Relaxed surfaces of Ba4Te3 (R-3m)

Miller indices refer to the conventional cell with roughly a = 4.9 Å, c = 48.5 Å. A slab's termination, or an adsorbate's site, needn't be the most stable one. Unless it was free, the lattice is the bulk crystal's, which may come from another functional.

A (13-41) slab (36 Ba and 27 Te atoms, net moment 2.2 μB), relaxed in r2SCAN+rVV10 with the first 28 atoms held:
63
Lattice="17.7193 0 0 7.4966 16.2328 0 0 0 29.0773" pbc="T T F"
Te 8.86 12.005 12.276
Ba 1.363 1.899 12.424
Ba 19.082 9.974 12.62
Te 19.082 16.09 12.769
Ba 11.586 5.972 12.917
Ba 11.586 14.048 13.113
Te 4.089 3.942 13.261
Te 21.808 11.977 13.456
Ba 14.312 1.87 13.605
Ba 14.312 9.946 13.8
Te 14.312 16.061 13.949
Ba 6.815 5.944 14.097
Ba 6.815 14.019 14.293
Te 17.038 3.913 14.441
Te 17.038 11.948 14.636
Ba 9.541 1.842 14.785
Ba 9.541 9.917 14.98
Te 9.541 16.033 15.129
Ba 19.764 5.915 15.277
Ba 19.764 13.991 15.473
Te 12.267 3.884 15.621
Te 12.267 11.919 15.816
Ba 4.771 1.813 15.965
Ba 4.771 9.889 16.16
Te 22.49 16.004 16.309
Ba 14.993 5.886 16.457
Ba 14.993 13.962 16.653
Te 7.497 3.856 16.801
Ba 20.591 10.043 8.431
Ba 13.05 14.361 8.62
Te 23.222 12.031 8.826
Te 8.159 0.075 9.269
Ba 15.786 9.997 9.477
Ba 8.128 14.08 9.679
Te 18.417 12.094 9.887
Ba 10.792 2.064 10.272
Te 10.859 16.168 10.36
Ba 11.019 10.056 10.488
Ba 21.216 14.031 10.833
Te 13.514 4 10.938
Te 13.678 12.124 11.084
Ba 6.126 1.93 11.337
Ba 6.113 10.032 11.528
Te 23.897 16.114 11.524
Ba 16.403 14.139 11.9
Ba 15.903 6.121 11.963
Te 8.811 3.995 12.121
Te 7.624 11.864 16.861
Ba 17.635 1.794 17.052
Ba 17.909 9.674 17.076
Te 17.676 15.976 17.46
Ba 10.241 5.79 17.575
Ba 10.287 13.839 17.665
Te 20.288 11.635 17.888
Te 2.675 3.751 17.985
Ba 12.9 1.701 18.233
Ba 5.244 5.908 18.373
Te 12.955 15.867 18.613
Te 15.663 3.668 19.184
Ba 8.174 1.606 19.308
Ba 18.28 5.782 19.581
Te 10.791 3.715 20.22
Ba 13.445 5.671 20.642

A (2 1 -3 10) slab (28 Ba and 21 Te atoms, net moment 0.6 μB), relaxed in r2SCAN+rVV10:
49
Lattice="13.0024 0 0 1.8575 17.091 0 0 0 25.748" pbc="T T F"
Te 10.015 3.705 8.055
Ba 12.516 5.868 8.156
Ba 7.249 1.714 8.309
Te 6.467 16.644 8.28
Ba 3.699 14.639 8.522
Te 14.07 12.465 8.584
Ba 11.434 10.376 8.909
Ba 8.29 6.277 9.47
Te 5.455 4.261 9.561
Ba 2.79 2.02 9.776
Te 1.855 17.077 9.843
Ba 12.167 14.907 10.045
Te 9.396 12.824 10.117
Ba 6.772 10.731 10.651
Te 0.911 4.694 11.029
Ba 3.665 6.808 11.001
Ba 11.118 2.577 11.156
Te 8.367 0.473 11.292
Ba 7.48 15.457 11.382
Te 4.694 13.363 11.533
Ba 1.883 11.305 11.699
Ba 12.004 7.384 12.413
Te 9.241 5.228 12.583
Ba 6.48 3.104 12.734
Te 3.717 1.004 12.877
Ba 2.807 15.999 13.016
Te 13.038 13.893 13.171
Ba 10.277 11.742 13.332
Ba 7.383 7.822 14.059
Te 4.588 5.739 14.183
Ba 1.809 3.64 14.374
Te 12.063 1.537 14.46
Ba 11.16 16.529 14.602
Ba 5.579 12.278 14.706
Te 8.363 14.397 14.742
Ba 2.558 8.395 15.081
Te 12.919 6.297 15.617
Ba 10.134 4.204 15.698
Te 7.432 2.039 15.907
Ba 6.499 17.081 15.981
Te 3.83 14.846 16.186
Ba 13.994 12.839 16.286
Ba 10.873 8.727 16.84
Ba 5.588 4.486 17.211
Te 8.239 6.639 17.159
Ba 0.186 0.302 17.443
Te 2.827 2.466 17.474
Ba 9.774 13.248 17.619
Te 12.269 15.41 17.702

A (21-37) slab (28 Ba and 21 Te atoms), relaxed in r2SCAN+rVV10:
49
Lattice="13.0024 0 0 -6.5012 16.6565 0 0 0 25.5811" pbc="T T F"
Te 2.912 10.266 8.074
Ba 5.547 12.498 8.145
Te -4.7 14.554 8.085
Te 7.22 2.1 8.234
Ba 0.21 8.236 8.241
Ba 4.448 0.064 8.329
Ba 9.834 4.202 8.488
Te -1.738 10.614 9.542
Ba 1.033 12.648 9.702
Te 3.715 14.822 9.664
Ba -0.008 0.223 9.799
Te 2.637 2.472 9.834
Ba 8.66 8.451 9.759
Ba 5.441 4.461 9.887
Te 6.556 10.947 10.996
Ba 3.711 8.89 11.116
Ba -3.673 13.083 11.06
Ba 8.334 0.637 11.197
Te -0.922 15.188 11.171
Te 11.107 2.762 11.304
Ba 0.839 4.932 11.537
Ba -0.892 9.165 12.662
Te 1.882 11.361 12.726
Ba 4.676 13.457 12.726
Te -5.572 15.569 12.791
Ba 3.683 1.024 12.855
Te 6.476 3.12 12.855
Ba 9.251 5.317 12.919
Ba 7.52 9.549 14.044
Te -2.749 11.72 14.277
Ba 0.025 13.845 14.384
Te 2.78 15.95 14.41
Ba 12.032 1.398 14.522
Ba 4.648 5.591 14.465
Te 1.803 3.534 14.585
Ba 2.918 10.021 15.694
Te 5.722 12.009 15.747
Ba -0.301 6.03 15.822
Ba -4.636 14.258 15.782
Ba 7.326 1.834 15.88
Te -1.857 16.315 15.917
Te 10.097 3.868 16.039
Ba -1.475 10.279 17.093
Ba 8.149 6.245 17.34
Te 1.138 12.381 17.347
Ba 3.911 14.418 17.252
Ba 2.812 1.983 17.436
Te 5.447 4.215 17.507
Te -6.445 16.584 17.496

A (31-42) slab (36 Ba and 27 Te atoms, net moment 1.8 μB), relaxed in r2SCAN+rVV10 with the first 28 atoms held:
63
Lattice="16.4742 0 0 -2.9321 17.4751 0 0 0 28.1767" pbc="T T F"
Ba 1.758 2.368 11.828
Ba 4.56 10.44 12.024
Te 12.196 1.355 12.125
Te -1.466 9.429 12.32
Te 4.278 0.027 12.514
Ba 8.982 8.418 12.616
Ba 11.784 16.489 12.811
Ba 1.025 7.082 13.007
Ba 3.827 15.154 13.203
Te 11.463 6.07 13.304
Te -2.199 14.143 13.499
Te 3.545 4.741 13.694
Ba 8.249 13.132 13.795
Ba 13.983 3.728 13.99
Ba 0.292 11.797 14.186
Ba 6.026 2.393 14.382
Te 10.73 10.784 14.483
Te 0 1.382 14.678
Te 2.812 9.455 14.873
Ba 10.448 0.371 14.974
Ba 13.25 8.443 15.169
Ba -0.441 16.511 15.365
Ba 5.293 7.107 15.561
Te 9.997 15.498 15.662
Te -0.733 6.096 15.857
Te 2.079 14.17 16.052
Ba 9.715 5.085 16.153
Ba 12.517 13.157 16.348
Ba 9.084 6.859 8.336
Ba 12.03 15.079 8.305
Te 11.506 4.624 8.673
Te -2.07 12.817 8.809
Ba 13.955 2.361 9.381
Ba 8.249 11.552 9.431
Te 10.81 9.369 9.727
Ba 0.383 10.559 9.661
Te 0.049 0.044 9.923
Te 2.77 8.206 10.191
Ba 7.713 16.397 10.256
Ba 13.227 6.953 10.546
Ba -0.424 15.136 10.742
Te 10.092 14.062 10.896
Te -0.717 4.658 11.093
Ba 5.316 6.198 11.055
Te 2.104 12.84 11.374
Ba 9.719 3.791 11.466
Ba 12.583 11.733 11.581
Ba 1.742 3.834 16.451
Te 12.165 2.612 16.71
Ba 4.51 11.799 16.681
Te -1.491 10.859 17.004
Ba 8.859 9.587 17.125
Te 4.222 1.48 17.253
Ba 14.613 0.32 17.359
Ba 3.831 16.746 17.474
Ba 0.925 8.507 17.624
Te 11.212 7.538 17.755
Te -2.293 15.518 18.167
Te 3.384 6.126 18.446
Ba 5.984 3.965 18.667
Ba 0.141 13.175 18.708
Te 2.665 10.937 19.465
Ba 4.981 8.64 19.922

A (0 1 -1 35) slab (32 Ba and 24 Te atoms, net moment 0.5 μB), relaxed in r2SCAN+rVV10 with the first 29 atoms held:
56
Lattice="4.9145 0 0 2.4572 52.2385 0 0 0 30.0733" pbc="T T F"
Te 2.457 19.169 12.392
Ba 4.914 11.795 12.664
Te 2.457 4.412 12.907
Ba 2.457 37.252 12.918
Te 4.914 29.881 13.2
Ba 2.457 49.28 13.189
Ba 2.457 22.498 13.443
Te 4.914 15.124 13.715
Ba 2.457 7.75 13.986
Te 4.914 0.367 14.229
Ba 4.914 33.206 14.24
Te 2.457 25.836 14.522
Ba 4.914 45.235 14.511
Ba 4.914 18.452 14.765
Te 2.457 11.078 15.037
Ba 4.914 3.704 15.308
Ba 2.457 29.161 15.563
Te 4.914 48.56 15.551
Te 4.914 21.79 15.844
Ba 2.457 41.189 15.833
Ba 2.457 14.407 16.088
Te 4.914 7.033 16.359
Ba 4.914 51.897 16.63
Ba 4.914 25.115 16.885
Te 2.457 44.514 16.873
Te 2.457 17.745 17.166
Ba 4.914 37.144 17.155
Ba 4.914 10.361 17.41
Te 2.457 2.987 17.681
Ba 4.914 13.377 8.11
Ba 2.457 24.2 8.936
Te 4.914 16.542 8.995
Ba 2.457 9.192 9.24
Te 2.457 27.401 9.822
Ba 4.914 19.767 10.021
Te 2.457 12.486 10.264
Ba 4.914 5.148 10.591
Te 4.914 23.208 11.042
Ba 2.457 30.607 10.998
Ba 2.457 15.862 11.32
Te 4.914 8.467 11.541
Ba 2.457 1.098 11.93
Te 2.457 33.934 12.016
Ba 4.914 26.581 12.114
Te 4.914 40.223 17.757
Ba 2.457 47.853 17.787
Ba 2.457 21.051 18.148
Te 4.914 13.678 18.541
Ba 2.457 6.259 18.754
Te 2.457 51.127 18.913
Ba 4.914 17.001 19.478
Te 2.457 9.619 19.815
Ba 4.914 2.195 19.858
Ba 2.457 12.916 20.839
Te 4.914 5.441 21.049
Ba 4.914 8.633 21.941

A (11-29) slab (32 Ba and 24 Te atoms, net moment 0.1 μB), relaxed in r2SCAN+rVV10:
56
Lattice="8.5121 0 0 -1.4187 17.8239 0 0 0 36.5205" pbc="T T F"
Ba 3.353 2.711 8.445
Te 6.022 4.584 8.839
Ba 0.172 6.6 9.748
Te 2.903 8.54 10.369
Ba 7.193 1.854 10.473
Te 1.528 3.795 11.043
Ba 5.617 10.401 11.357
Ba 4.358 5.751 11.779
Te -0.183 12.325 12.101
Ba 3.002 0.986 12.555
Te 7.145 7.618 12.589
Ba 2.438 14.186 13.058
Te 5.762 2.876 13.354
Ba 1.434 9.51 13.371
Ba 0.07 4.761 14.142
Te 4.219 11.438 14.253
Ba 5.698 17.819 14.765
Te 2.889 6.632 14.866
Ba 7.098 13.18 15.155
Te 1.436 1.863 15.502
Ba 5.69 8.492 15.72
Ba 4.263 3.776 16.354
Te 0.02 10.36 16.548
Ba 1.432 16.831 16.922
Te 7.107 5.636 17.126
Ba 2.829 12.25 17.378
Te 5.672 0.861 17.756
Ba 1.434 7.483 17.934
Ba -0.015 2.759 18.587
Te 4.26 9.38 18.765
Ba 5.691 15.816 19.139
Te 2.824 4.606 19.395
Ba 7.08 11.236 19.598
Te -0.018 17.708 19.974
Ba 5.668 6.465 20.167
Ba 4.242 1.749 20.8
Te -0.017 8.379 21.019
Ba 1.412 14.886 21.368
Te 7.043 3.609 21.655
Ba 2.814 10.246 21.755
Te 4.293 16.625 22.264
Ba 1.348 5.48 22.379
Ba -0.016 0.73 23.148
Te 4.169 7.366 23.167
Ba 6.072 13.877 23.465
Te 2.786 2.622 23.932
Ba 6.93 9.256 23.966
Te 0.181 15.739 24.421
Ba 5.572 4.489 24.741
Ba 2.895 17.662 25.161
Te -0.11 6.445 25.478
Ba 2.737 8.386 26.048
Te 7.026 1.7 26.15
Ba 1.246 3.64 26.772
Te 3.908 5.656 27.681
Ba 6.577 7.529 28.075

A (12-38) slab (28 Ba and 21 Te atoms, net moment 2.5 μB), relaxed in r2SCAN+rVV10 with the first 24 atoms held:
49
Lattice="13.0024 0 0 3.715 16.7854 0 0 0 29.8131" pbc="T T F"
Ba 10.216 2.214 12.582
Ba 4.644 6.349 12.566
Te 9.287 12.674 12.574
Ba 14.86 10.435 13.091
Te 6.501 16.771 13.102
Te 7.43 8.167 13.601
Ba 12.074 14.503 13.612
Ba 5.572 1.803 14.137
Ba 13.002 5.938 14.121
Te 4.644 12.263 14.129
Ba 10.216 10.024 14.646
Te 14.86 16.36 14.657
Te 2.786 7.756 15.156
Ba 7.43 14.092 15.167
Ba 0.929 1.392 15.692
Ba 8.359 5.527 15.676
Te 13.002 11.852 15.684
Ba 5.572 9.613 16.201
Te 10.216 15.949 16.212
Te 11.145 7.345 16.711
Ba 15.789 13.681 16.722
Ba 9.287 0.981 17.247
Ba 3.715 5.116 17.231
Te 8.359 11.441 17.239
Ba 5.731 7.613 8.25
Ba 2.94 11.751 8.647
Te 8.484 9.303 8.984
Ba 14.018 7.439 9.394
Te 5.618 13.595 9.512
Ba 11.183 11.134 10.031
Te 3.773 9.073 10.567
Ba 8.333 15.403 10.71
Te 13.927 13.065 10.974
Ba 9.217 6.771 11.114
Ba 6.579 10.889 11.49
Te 7.422 0.432 11.657
Te 12.1 8.549 12
Ba 3.762 14.816 12.104
Ba 13.922 9.216 17.585
Te 5.535 15.492 17.827
Te 6.337 6.73 17.969
Ba 11.048 13.343 18.217
Ba 4.609 0.491 18.743
Te 3.609 11.028 18.716
Te 13.908 15.133 19.323
Ba 6.44 12.691 19.627
Ba 12.787 0.539 19.859
Te 9.124 14.655 20.794
Ba 11.793 16.476 21.461
